Relaxed point defects in Be2Sn2AsP3 (C2)

Each is one defect in a periodic cell, named by the atoms that it adds and removes. Nearby atoms may have rearranged, and its site needn't be the most stable one. Unless it was free, the lattice is the bulk crystal's, which may come from another functional.

Be in place of one As atom (As5Be13P18Sn12, charge -1), loosely relaxed in r2SCAN:
48
Lattice="-3.7053 8.189 -4.8905 3.7053 8.189 4.8905 4.8292 0 -9.7912" pbc="T T T"
Be 1.815 8.03 -12.607
P 2.463 9.62 -11.286
P 2.496 4.149 -11.245
Sn 3.083 2.704 -9.187
Sn 2.985 8.27 -9.174
Sn 2.977 13.724 -9.204
P 1.038 6.881 -8.34
Be 5.433 5.439 -7.906
Be -0.655 8.22 -7.88
Be 5.501 10.934 -7.885
P 3.574 4.428 -7.38
P 3.648 9.887 -7.362
P 3.6 15.366 -7.386
Be 1.763 5.474 -6.799
Be 1.801 10.92 -6.816
P 0.058 4.131 -6.351
P 6.166 6.83 -6.406
P 0.093 9.641 -6.376
Sn 4.229 2.848 -5.548
Sn 4.28 8.276 -5.516
Sn 4.274 13.716 -5.538
As 2.404 1.115 -4.901
As 2.412 6.57 -4.905
As 2.421 12.008 -4.924
Sn 0.574 8.301 -4.3
Sn 0.581 13.72 -4.276
Sn 0.561 2.828 -4.231
P -1.349 6.863 -3.465
P 4.765 4.143 -3.44
P 4.732 9.632 -3.433
Be 3.055 5.486 -3.005
Be 3.035 10.928 -3.01
P 1.193 15.353 -2.458
P 1.24 4.43 -2.419
P 1.182 9.886 -2.445
Be -0.616 5.458 -1.902
Be 5.453 8.232 -1.923
Be -0.648 10.95 -1.918
P 3.78 6.881 -1.469
Sn 1.83 13.726 -0.66
Sn 1.753 2.714 -0.578
Sn 1.865 8.304 -0.601
Be -0.118 1.26 -0.343
As 0.008 6.57 -0.019
As 0.004 12.006 -0.003
P 2.353 4.153 1.438
P 2.379 9.578 1.555
Be 3.06 8.073 3.041

Be in place of one As atom (As5Be13P18Sn12, charge -3), loosely relaxed in r2SCAN:
48
Lattice="-3.7053 8.189 -4.8905 3.7053 8.189 4.8905 4.8292 0 -9.7912" pbc="T T T"
Be 1.781 8.206 -12.873
P 2.465 9.597 -11.325
P 2.494 4.156 -11.231
Sn 3.188 2.614 -9.262
Sn 2.97 8.305 -9.194
Sn 2.985 13.767 -9.186
P 1.035 6.876 -8.342
Be 5.429 5.448 -7.897
Be -0.658 8.218 -7.883
Be 5.491 10.958 -7.875
P 3.57 4.406 -7.404
P 3.656 15.401 -7.393
P 3.651 9.886 -7.333
Be 1.771 5.468 -6.81
Be 1.786 10.908 -6.803
P 0.047 4.134 -6.354
P 6.175 6.86 -6.405
P 0.063 9.636 -6.392
Sn 4.262 2.835 -5.578
Sn 4.255 13.728 -5.56
Sn 4.287 8.282 -5.492
As 2.413 1.115 -4.906
As 2.412 6.572 -4.907
As 2.412 11.988 -4.906
Sn 0.537 8.285 -4.322
Sn 0.567 13.723 -4.253
Sn 0.566 2.832 -4.227
P 4.776 4.137 -3.451
P -1.348 6.863 -3.41
P 4.759 9.636 -3.421
Be 3.053 5.473 -2.999
Be 3.036 10.909 -3.009
P 1.173 9.89 -2.482
P 1.255 4.409 -2.406
P 1.168 15.396 -2.423
Be -0.605 5.452 -1.915
Be 5.481 8.219 -1.931
Be -0.664 10.96 -1.932
P 3.789 6.878 -1.467
Sn 1.633 2.61 -0.55
Sn 1.852 8.311 -0.617
Sn 1.841 13.768 -0.624
Be -0.007 0.998 -0.008
As -0.001 6.572 -0.01
As 0 12.028 -0.01
P 2.328 4.152 1.42
P 2.363 9.593 1.524
Be 3.042 8.199 3.048

Be in place of one As atom (As5Be13P18Sn12, charge +2, atomic moments summing to 0.6 μB), loosely relaxed in r2SCAN:
48
Lattice="-3.7053 8.189 -4.8905 3.7053 8.189 4.8905 4.8292 0 -9.7912" pbc="T T T"
Be 1.848 8.039 -12.454
P 2.525 4.157 -11.226
P 2.5 9.628 -11.204
As 4.816 6.593 -9.739
Sn 3.154 2.562 -9.328
Sn 2.971 8.31 -9.086
Sn 3.005 13.703 -9.132
P 1.036 6.896 -8.287
Be 5.386 5.363 -7.919
Be -0.648 8.272 -7.856
Be 5.457 10.985 -7.836
P 3.58 4.277 -7.463
P 3.629 9.929 -7.276
P 3.623 15.358 -7.335
Be 1.773 5.44 -6.822
Be 1.769 10.994 -6.748
P 0.044 4.176 -6.355
P 6.037 6.739 -6.34
P 0.119 9.622 -6.331
Sn 4.256 2.842 -5.516
Sn 4.213 8.27 -5.483
Sn 4.309 13.742 -5.471
As 2.423 1.131 -4.868
As 2.406 6.515 -4.901
As 2.419 12.088 -4.839
Sn 0.632 2.898 -4.263
Sn 0.601 8.281 -4.257
Sn 0.506 13.754 -4.237
P 4.763 4.161 -3.416
P -1.336 6.904 -3.409
P 4.796 9.583 -3.437
Be 3.096 5.517 -2.985
Be 3.099 10.956 -2.991
P 1.243 4.502 -2.42
P 1.248 9.908 -2.431
P 1.144 15.526 -2.247
Be -0.621 5.509 -1.864
Be 5.497 8.237 -1.87
Be -0.621 10.927 -1.905
P 3.792 6.913 -1.43
Be -0.051 1.195 -1.309
Sn 1.798 2.754 -0.681
Sn 1.848 8.274 -0.606
Sn 1.823 13.738 -0.556
As 0.007 11.994 0.007
P 2.29 4.079 1.446
P 2.392 9.683 1.61
Be 2.762 7.734 2.493

Sn in place of one As atom (As5Be12P18Sn13, charge -1), relaxed in r2SCAN:
48
Lattice="-3.7053 8.189 -4.8905 3.7053 8.189 4.8905 4.8292 0 -9.7912" pbc="T T T"
Be 1.812 8.095 -12.65
P 2.477 4.163 -11.249
P 2.487 9.59 -11.239
Sn 2.965 2.812 -9.163
Sn 2.986 8.276 -9.15
Sn 2.993 13.742 -9.165
P 1.047 6.872 -8.316
Be 5.429 5.439 -7.9
Be -0.646 8.213 -7.888
Be 5.484 10.938 -7.887
P 3.578 4.437 -7.337
P 3.655 9.886 -7.336
P 3.615 15.334 -7.307
Be 1.758 5.481 -6.774
Be 1.811 10.913 -6.808
P 0.052 4.138 -6.351
P 6.152 6.826 -6.393
P 0.111 9.615 -6.385
Sn 4.253 2.812 -5.536
Sn 4.274 8.281 -5.502
Sn 4.249 13.708 -5.505
As 2.414 1.102 -4.896
As 2.414 6.581 -4.896
As 2.414 11.976 -4.896
Sn 0.576 2.813 -4.255
Sn 0.555 8.281 -4.287
Sn 0.58 13.708 -4.287
P 4.777 4.137 -3.44
P -1.324 6.826 -3.399
P 4.718 9.616 -3.405
Be 3.071 5.481 -3.018
Be 3.019 10.913 -2.984
P 1.25 4.438 -2.455
P 1.174 9.887 -2.456
P 1.214 15.334 -2.484
Be -0.601 5.439 -1.892
Be 5.475 8.213 -1.904
Be -0.656 10.937 -1.904
P 3.782 6.872 -1.476
Sn 1.868 2.816 -0.63
Sn 1.842 8.275 -0.643
Sn 1.835 13.741 -0.625
Sn -0.001 0.937 0
As 0 6.556 0
As -0.001 12.017 0
P 2.341 9.59 1.446
P 2.352 4.163 1.458
Be 3.016 8.095 2.858

Sn in place of one Be atom (As6Be11P18Sn13, charge +2), loosely relaxed in r2SCAN:
48
Lattice="-3.7053 8.189 -4.8905 3.7053 8.189 4.8905 4.8292 0 -9.7912" pbc="T T T"
Sn 1.752 8.22 -12.815
P 2.467 4.147 -11.266
P 2.555 9.753 -11.049
As 4.825 6.544 -9.787
Sn 2.941 13.651 -9.229
Sn 2.91 2.87 -9.145
Sn 3.001 8.22 -9.066
P 1.033 6.86 -8.304
Be 5.47 5.46 -7.901
Be -0.656 8.191 -7.892
Be 5.468 10.908 -7.883
P 3.629 4.438 -7.335
P 3.634 9.885 -7.313
P 3.408 15.195 -7.281
Be 1.778 5.465 -6.789
Be 1.782 10.914 -6.789
P 0.102 4.107 -6.38
P 6.199 6.852 -6.38
P 0.081 9.587 -6.38
Sn 4.176 2.852 -5.47
Sn 4.302 8.266 -5.515
Sn 4.248 13.663 -5.456
As 2.398 1.079 -4.884
As 2.46 6.551 -4.914
As 2.387 11.98 -4.877
Sn 0.549 2.796 -4.27
Sn 0.67 8.304 -4.308
Sn 0.565 13.731 -4.285
P -1.156 6.731 -3.498
P 4.733 4.135 -3.397
P 4.753 9.594 -3.428
Be 3.052 5.492 -3.004
Be 3.052 10.906 -2.995
P 1.221 4.433 -2.473
P 1.219 15.335 -2.464
P 1.212 9.878 -2.444
Be 5.395 8.235 -1.868
Be -0.574 10.979 -1.915
Be -0.615 5.408 -1.84
P 3.744 6.874 -1.466
Sn 1.931 2.874 -0.658
Sn 1.868 13.671 -0.709
Sn 1.829 8.263 -0.624
As -0.076 1.261 -0.24
As 0.026 12.007 0.013
P 2.345 4.146 1.467
P 2.328 9.586 1.454
Be 3.053 8.127 2.901
